Relaxed structures from a DFT study of the gas-phase reaction SiCl3(CH2CH2CH3) + SiH(OSiH3)3 → Si(OSiH3)3(SiCl2(CH2CH2CH3)) + HCl; second reactant: a molecular model of a hydride, surface modeled: silica

They can include metastable forms and fragments. Learned potentials proposed many of the starting structures.

A free molecule (3 C, 2 Cl, 16 H, 3 O and 5 Si atoms, singlet), relaxed in ωB97X-D3(BJ):
29
pbc="F F F"
C 2.579 -0.462 0.684
H 2.728 0.626 0.787
H 1.547 -0.692 0.993
H 3.247 -0.959 1.404
C 2.864 -0.922 -0.745
H 3.936 -0.786 -0.966
H 2.668 -2.004 -0.83
C 2.043 -0.175 -1.806
H 2.253 0.909 -1.772
H 2.317 -0.512 -2.82
Si 0.198 -0.363 -1.673
Cl -0.262 -2.375 -1.598
Cl -0.627 0.413 -3.396
Si -0.932 0.608 0.106
O -0.996 -0.439 1.354
Si -1.848 -1.79 1.753
H -2.928 -2.017 0.759
H -0.933 -2.956 1.779
H -2.443 -1.593 3.097
O -2.434 1.002 -0.362
Si -3.656 0.498 -1.341
H -3.329 -0.826 -1.926
H -4.887 0.383 -0.519
H -3.867 1.494 -2.417
O -0.152 1.941 0.596
Si 0.563 2.596 1.923
H 1.855 3.194 1.504
H 0.807 1.552 2.949
H -0.313 3.654 2.484
